Relaxed structures: In0.125Ga0.875As/Al0.25Ga0.75As0.75Sb0.25 on GaAs(001)

Each layer is strained to the substrate's lattice, and an alloy is one quasirandom cell.

A superlattice of the two layers (Al4As41Ga40In4Sb7), relaxed in r2SCAN:
96
Lattice="7.9917 0 0 0 7.9917 0 0 0 34.9133" pbc="T T T"
Ga 3.967 7.969 0.628
Ga 3.999 4.015 0.656
Ga 7.988 4.026 0.837
In 0.04 7.974 0.827
As 5.949 4.093 2.13
As 2.041 4.001 2.181
As 5.853 7.891 2.164
As 2.15 0.003 2.275
Ga 2.05 2.022 3.649
In 5.96 2.004 3.638
Ga 2.044 5.977 3.647
Ga 5.948 5.986 3.65
As 0.001 5.997 5.029
As 0.095 1.997 5.106
As 3.996 5.981 5.109
As 3.914 2.006 5.186
Ga 0.018 4.012 6.489
Ga 3.987 4.01 6.528
Ga 0.019 7.978 6.493
Ga 3.983 7.975 6.532
As 6.003 0.002 7.917
As 2.006 4.01 7.918
As 5.993 3.998 7.898
As 1.992 7.982 7.937
Ga 2.012 2.011 9.325
Ga 5.982 2.012 9.328
Ga 2.01 5.987 9.322
Ga 5.98 5.984 9.324
As 0.004 2.083 10.698
As 0.013 5.917 10.675
As 3.993 1.994 10.779
As 3.978 6.003 10.756
Ga 0.032 4.015 12.164
Ga 3.97 4.013 12.177
In 0.017 7.983 12.204
Ga 3.977 7.979 12.207
As 6.005 4.087 13.515
As 1.993 3.999 13.646
As 2.085 0.009 13.747
As 5.902 7.901 13.669
Ga 2.009 2.025 15.121
In 5.995 2.053 15.088
Ga 5.987 5.939 15.081
Ga 2.005 5.979 15.109
As 4.009 5.949 16.507
As 7.979 5.974 16.522
As 0.083 2.02 16.618
As 3.921 2.04 16.601
Ga 4.057 7.969 17.876
Ga 0.029 4.019 18.028
Ga 3.968 4.019 17.997
Ga 7.926 7.971 17.952
As 5.967 4.002 19.374
As 5.953 7.99 19.391
As 2.029 4.023 19.471
Sb 2.035 7.963 19.454
Ga 5.917 2.023 20.797
Ga 5.918 5.973 20.806
Ga 2.099 2.082 20.932
Ga 2.1 5.907 20.989
As 4.05 2.032 22.376
Sb 7.96 2.04 22.38
As 4.062 5.963 22.401
Sb 7.948 5.95 22.406
Al 4.098 0.01 23.765
Ga 7.879 0.008 23.933
Ga 4.035 3.99 23.872
Al 7.984 3.985 24.078
As 2.05 3.994 25.381
As 5.959 3.995 25.389
Sb 2.023 7.982 25.352
As 5.942 7.991 25.376
Ga 5.975 2.008 26.788
Al 5.977 5.982 26.794
Ga 2.003 2.067 26.879
Al 2.002 5.897 26.9
As 4.024 2.019 28.234
As 4.025 5.968 28.241
As 7.95 2.026 28.251
As 7.948 5.955 28.26
Ga 4.059 0.003 29.59
Ga 7.89 0.001 29.638
Ga 4.022 3.988 29.661
Ga 7.951 3.986 29.741
Sb 2.011 0.014 31.128
As 5.941 0.002 31.119
As 2.043 3.978 31.077
As 5.934 3.99 31.142
Ga 5.885 5.99 32.546
Ga 5.884 2 32.557
Ga 2.104 2.11 32.628
Ga 2.109 5.879 32.57
Sb 0.006 5.906 34.018
As 4.01 2.012 34.137
Sb 7.972 2.095 34.069
As 3.988 5.976 34.092
